Relaxed structures: Im-3m Li(100) on Pm-3m CsPbF3(100)

2 cells of Li(100) on 1 of CsPbF3(100), with [011] along [010]; the film is strained by −2.3% and −2.3% in the plane and +4.5% along its normal. The learned potential PET-MAD placed the film on the substrate, for up to three pairs of terminations. DFT then relaxed up to 6 Å on each side of the interface, with the rest of the substrate held and the rest of the film rigid, and the same atoms of each slab alone.

The interface (Cs4F12Li14Pb4), relaxed in r2SCAN+rVV10:
34
Lattice="4.8015 0 0 0 4.8015 0 0 0 43.2" pbc="T T F"
F 2.376 2.401 6.853
Cs 0.022 0.003 7.016
F 2.346 0.023 9.043
F 0.057 2.371 9.038
Pb 2.434 2.416 9.152
Cs 0 0 11.692
F 2.401 2.401 11.692
F 2.401 0 14.093
F 0 2.401 14.093
Pb 2.401 2.401 14.093
Cs 0 0 16.494
F 2.401 2.401 16.494
F 2.401 0 18.895
F 0 2.401 18.895
Pb 2.401 2.401 18.895
Cs 0.025 0.017 21.235
F 2.072 2.114 21.243
Pb 2.534 2.516 23.663
F 2.235 0.156 23.787
F 0.189 2.313 23.799
Li 2.301 0.073 25.581
Li 0.072 2.352 25.591
Li 2.418 2.427 27.427
Li 4.731 4.77 27.564
Li 2.342 0 29.367
Li 4.784 2.375 29.369
Li 2.357 2.385 31.273
Li 4.758 4.786 31.273
Li 4.754 2.388 33.033
Li 2.354 4.789 33.033
Li 2.352 2.393 34.808
Li 4.753 4.794 34.808
Li 4.75 2.395 36.73
Li 2.349 4.796 36.73

The strained slab of Im-3m Li(100) alone (Li14), relaxed in r2SCAN+rVV10:
14
Lattice="4.8015 0 0 0 4.8015 0 0 0 24" pbc="T T F"
Li 4.742 2.368 6.429
Li 2.34 4.769 6.43
Li 2.342 2.366 8.304
Li 4.741 4.767 8.304
Li 4.742 2.364 10.137
Li 2.34 4.765 10.137
Li 2.34 2.362 11.984
Li 4.741 4.763 11.984
Li 4.737 2.365 13.744
Li 2.337 4.766 13.744
Li 2.336 2.37 15.519
Li 4.736 4.771 15.519
Li 4.733 2.373 17.441
Li 2.332 4.773 17.441

The interface (Cs4F12Li14Pb4), relaxed in r2SCAN+rVV10:
34
Lattice="4.8015 0 0 0 4.8015 0 0 0 43.2" pbc="T T F"
Pb 2.391 2.399 6.68
F 2.389 0.003 7.089
F 4.801 2.4 7.09
F 2.397 2.399 8.888
Cs 4.796 4.801 9.028
F 2.401 0 11.378
F 0 2.401 11.378
Pb 2.401 2.401 11.378
Cs 0 0 13.779
F 2.401 2.401 13.779
F 2.401 0 16.18
F 0 2.401 16.18
Pb 2.401 2.401 16.18
Cs 0 0 18.58
F 2.401 2.401 18.58
F 0.003 2.4 20.659
F 2.433 4.8 20.663
Pb 2.416 2.401 20.908
Cs 0.05 0 22.823
F 0.396 2.438 24.495
Li 1.556 3.24 25.594
Li 4.224 1.615 25.74
Li 1.81 1.06 27.591
Li 4.008 3.812 27.6
Li 4.172 1.319 29.371
Li 1.657 3.541 29.366
Li 1.716 1.229 31.267
Li 4.117 3.63 31.267
Li 4.114 1.232 33.028
Li 1.713 3.633 33.028
Li 1.712 1.237 34.803
Li 4.113 3.637 34.803
Li 4.109 1.239 36.724
Li 1.709 3.64 36.724
